Relaxed structures: Fm-3m Li2Se(110) on P4mm PbTiO3(100)

2 cells of Li2Se(110) on 3 of PbTiO3(100), with [1-10] along [001]; the film is strained by −1.8% and −1.9% in the plane and +0.8% along its normal. The learned potential PET-MAD placed the film on the substrate, for up to three pairs of terminations. DFT then relaxed up to 6 Å on each side of the interface, with the rest of the substrate held and the rest of the film rigid, and the same atoms of each slab alone.

The interface (36 Li, 45 O, 15 Pb, 18 Se and 15 Ti atoms), relaxed in r2SCAN+rVV10:
129
Lattice="0 4.1329 0 -11.686 0 0 0 0 50.4" pbc="T T F"
O -9.741 2.581 6.872
O -5.845 2.581 6.872
O -1.95 2.581 6.872
Pb -11.676 3.959 6.884
Pb -7.781 3.959 6.884
Pb -3.886 3.959 6.884
O -9.745 0.439 8.733
O -5.849 0.439 8.733
O -1.954 0.439 8.733
Ti -9.734 2.214 8.72
Ti -5.839 2.214 8.72
Ti -1.944 2.214 8.72
O -7.793 2.579 8.752
O -3.898 2.579 8.752
O -0.002 2.579 8.752
O -9.742 2.558 10.724
O -5.847 2.558 10.724
O -1.951 2.558 10.724
Pb -11.678 4.118 10.748
Pb -7.783 4.118 10.748
Pb -3.887 4.118 10.748
O -9.738 0.443 12.658
O -5.843 0.443 12.658
O -1.948 0.443 12.658
Ti -9.738 2.231 12.658
Ti -5.843 2.231 12.658
Ti -1.948 2.231 12.658
O -7.791 2.542 12.658
O -3.895 2.542 12.658
O 0 2.542 12.658
Pb -7.791 0.016 14.606
Pb -3.895 0.016 14.606
Pb 0 0.016 14.606
O -9.738 2.542 14.606
O -5.843 2.542 14.606
O -1.948 2.542 14.606
O -9.738 0.443 16.553
O -5.843 0.443 16.553
O -1.948 0.443 16.553
Ti -9.738 2.231 16.553
Ti -5.843 2.231 16.553
Ti -1.948 2.231 16.553
O -7.791 2.542 16.553
O -3.895 2.542 16.553
O 0 2.542 16.553
Pb -7.791 0.016 18.501
Pb -3.895 0.016 18.501
Pb 0 0.016 18.501
O -9.738 2.542 18.501
O -5.843 2.542 18.501
O -1.948 2.542 18.501
O -9.739 0.443 20.404
Ti -9.734 2.212 20.404
O -3.891 2.55 20.433
O -0.015 2.558 20.43
O -5.839 0.463 20.464
O -1.946 0.458 20.464
Ti -5.816 2.237 20.453
Ti -1.977 2.234 20.45
O -7.782 2.552 20.459
O -9.792 2.482 22.334
Pb -0.094 4.13 22.336
Pb -7.711 0.034 22.383
O -5.789 2.569 22.421
O -1.941 2.561 22.43
Pb -3.898 0.031 22.583
O -7.844 2.53 24.071
Ti -9.734 2.253 24.157
O -11.586 2.636 24.269
O -5.799 0.477 24.426
O -1.922 0.472 24.42
Ti -5.893 2.244 24.371
Ti -1.981 2.256 24.407
O -3.891 2.524 24.465
O -9.735 0.52 24.713
Li -11.626 0.169 25.518
Li -8.505 0.365 26.368
Li -5.528 0.345 26.591
Li -2.588 0.333 26.637
Se -6.833 2.431 26.798
Se -1.287 2.416 26.842
Se -9.824 0.333 28.648
Li -11.281 2.398 28.684
Se -4.05 0.335 28.752
Li -8.409 2.401 28.798
Li -5.46 2.401 28.862
Li -2.635 2.401 28.891
Li -11.27 0.333 30.813
Li -8.421 0.333 30.842
Li -5.48 0.333 30.9
Li -2.537 0.334 30.889
Se -6.942 2.4 30.903
Se -1.069 2.4 30.872
Se -9.85 0.333 32.999
Se -4.007 0.333 32.999
Li -11.322 2.4 33
Li -8.38 2.399 33
Li -5.479 2.4 33
Li -2.537 2.399 33
Li -11.301 0.333 35.121
Li -8.401 0.333 35.121
Li -5.458 0.333 35.121
Li -2.558 0.333 35.121
Se -6.929 2.399 35.121
Se -1.086 2.399 35.121
Se -9.85 0.333 37.243
Se -4.007 0.333 37.243
Li -11.322 2.4 37.243
Li -8.38 2.399 37.243
Li -5.479 2.4 37.243
Li -2.537 2.399 37.243
Se -6.931 2.399 39.337
Se -1.088 2.399 39.337
Li -11.305 0.334 39.354
Li -8.398 0.332 39.353
Li -5.462 0.334 39.354
Li -2.555 0.332 39.353
Se -9.854 0.332 41.5
Se -4.011 0.332 41.5
Li -11.357 2.399 41.47
Li -8.364 2.398 41.465
Li -5.514 2.399 41.47
Li -2.521 2.398 41.465
Li -11.459 0.332 43.47
Li -8.255 0.333 43.471
Li -5.616 0.332 43.47
Li -2.413 0.333 43.471
Se -6.936 2.396 43.582
Se -1.093 2.396 43.582

The strained slab of Fm-3m Li2Se(110) alone (36 Li and 18 Se atoms), relaxed in r2SCAN+rVV10:
54
Lattice="0 4.1329 0 -11.686 0 0 0 0 30.24" pbc="T T F"
Se -6.926 2.396 6.662
Se -1.086 2.397 6.663
Li -11.452 0.331 6.78
Li -8.251 0.332 6.775
Li -5.605 0.331 6.781
Li -2.409 0.332 6.782
Se -9.847 0.329 8.743
Se -4.005 0.33 8.747
Li -11.339 2.396 8.77
Li -8.355 2.395 8.773
Li -5.498 2.397 8.772
Li -2.513 2.396 8.775
Li -11.298 0.33 10.889
Li -8.395 0.332 10.887
Li -5.456 0.33 10.89
Li -2.55 0.332 10.889
Se -6.925 2.397 10.902
Se -1.08 2.397 10.902
Se -9.844 0.331 12.995
Se -4.001 0.331 12.995
Li -11.316 2.397 12.996
Li -8.373 2.397 12.996
Li -5.473 2.397 12.996
Li -2.53 2.397 12.996
Li -11.294 0.33 15.118
Li -8.394 0.331 15.118
Li -5.451 0.33 15.118
Li -2.551 0.331 15.118
Se -6.922 2.397 15.117
Se -1.079 2.397 15.117
Se -9.844 0.331 17.239
Se -4.001 0.331 17.239
Li -11.316 2.397 17.239
Li -8.373 2.397 17.239
Li -5.473 2.397 17.239
Li -2.53 2.397 17.239
Li -11.299 0.332 19.35
Li -8.391 0.33 19.349
Li -5.456 0.332 19.35
Li -2.548 0.33 19.349
Se -6.924 2.397 19.333
Se -1.081 2.397 19.333
Se -9.848 0.33 21.496
Se -4.005 0.33 21.496
Li -11.35 2.397 21.466
Li -8.357 2.396 21.461
Li -5.507 2.397 21.466
Li -2.514 2.396 21.461
Li -11.452 0.329 23.466
Li -8.249 0.331 23.467
Li -5.609 0.329 23.466
Li -2.406 0.331 23.467
Se -6.929 2.394 23.578
Se -1.086 2.394 23.578

The interface (36 Li, 45 O, 15 Pb, 18 Se and 15 Ti atoms), relaxed in r2SCAN+rVV10:
129
Lattice="0 4.1329 0 -11.686 0 0 0 0 50.4" pbc="T T F"
O -11.683 2.51 6.717
O -7.788 2.51 6.717
O -3.892 2.51 6.717
O -9.738 0.468 6.828
O -5.842 0.468 6.828
O -1.947 0.468 6.828
Ti -9.741 2.236 6.906
Ti -5.845 2.236 6.906
Ti -1.95 2.236 6.906
Pb -7.791 0.076 8.571
Pb -3.896 0.076 8.571
Pb 0 0.076 8.571
O -9.738 2.512 8.716
O -5.843 2.512 8.716
O -1.948 2.512 8.716
O -9.74 0.462 10.681
O -5.844 0.462 10.681
O -1.949 0.462 10.681
Ti -9.745 2.227 10.701
Ti -5.849 2.227 10.701
Ti -1.954 2.227 10.701
O -7.79 2.549 10.678
O -3.894 2.549 10.678
O 0.001 2.549 10.678
Pb -7.791 0.016 12.615
Pb -3.895 0.016 12.615
Pb 0 0.016 12.615
O -9.738 2.542 12.615
O -5.843 2.542 12.615
O -1.948 2.542 12.615
O -9.738 0.443 14.562
O -5.843 0.443 14.562
O -1.948 0.443 14.562
Ti -9.738 2.231 14.562
Ti -5.843 2.231 14.562
Ti -1.948 2.231 14.562
O -7.791 2.542 14.562
O -3.895 2.542 14.562
O 0 2.542 14.562
Pb -7.791 0.016 16.51
Pb -3.895 0.016 16.51
Pb 0 0.016 16.51
O -9.738 2.542 16.51
O -5.843 2.542 16.51
O -1.948 2.542 16.51
O -9.738 0.443 18.458
O -5.843 0.443 18.458
O -1.948 0.443 18.458
Ti -9.738 2.231 18.458
Ti -5.843 2.231 18.458
Ti -1.948 2.231 18.458
O -7.791 2.542 18.458
O -3.895 2.542 18.458
O 0 2.542 18.458
Pb -11.679 0.011 20.345
O -1.948 2.549 20.396
O -9.764 2.557 20.387
O -5.831 2.561 20.391
Pb -7.746 4.121 20.366
Pb -3.914 4.13 20.381
O -5.805 0.445 22.337
O -7.805 2.486 22.277
O -0.002 2.586 22.341
O -9.842 0.441 22.364
O -1.918 0.44 22.398
Ti -9.714 2.241 22.362
Ti -5.817 2.232 22.434
Ti -1.934 2.235 22.372
O -3.887 2.526 22.366
Pb -7.763 0.108 24.103
Pb -11.582 4.12 24.102
Pb -3.778 0.004 24.221
O -5.934 2.536 24.323
O -9.777 2.557 24.267
O -1.904 2.564 24.257
Li -1.497 2.284 26.092
Li -9.557 2.35 26.256
Li -6.541 2.35 26.351
Se -8.126 0.29 26.891
Se -2.634 0.24 26.977
Li -3.701 2.304 27.483
Se -11.238 2.317 28.636
Li -0.973 0.246 28.836
Li -9.784 0.251 28.791
Li -6.89 0.253 28.998
Se -5.47 2.32 29.017
Li -4.047 0.249 29.141
Li -9.849 2.317 30.921
Li -0.965 2.317 30.932
Se -8.386 0.25 31.03
Se -2.444 0.251 31.036
Li -6.928 2.317 31.087
Li -3.925 2.317 31.093
Li -9.789 0.25 33.148
Li -6.889 0.251 33.148
Li -3.946 0.25 33.148
Li -1.046 0.251 33.148
Se -11.26 2.317 33.147
Se -5.417 2.317 33.147
Se -8.338 0.25 35.269
Se -2.495 0.25 35.269
Li -9.81 2.317 35.27
Li -6.867 2.317 35.27
Li -3.967 2.317 35.27
Li -1.024 2.317 35.27
Li -9.789 0.25 37.392
Li -6.889 0.251 37.392
Li -3.946 0.25 37.392
Li -1.046 0.251 37.392
Se -11.26 2.317 37.391
Se -5.417 2.317 37.391
Se -8.34 0.25 39.485
Se -2.497 0.25 39.485
Li -9.807 2.316 39.502
Li -6.872 2.318 39.502
Li -3.964 2.316 39.502
Li -1.029 2.318 39.502
Li -9.773 0.249 41.614
Li -3.93 0.249 41.614
Li -6.923 0.25 41.619
Li -1.08 0.25 41.619
Se -11.264 2.316 41.648
Se -5.421 2.316 41.648
Li -9.665 2.317 43.619
Li -7.025 2.316 43.618
Li -3.822 2.317 43.619
Li -1.182 2.316 43.618
Se -8.345 0.247 43.731
Se -2.502 0.247 43.731
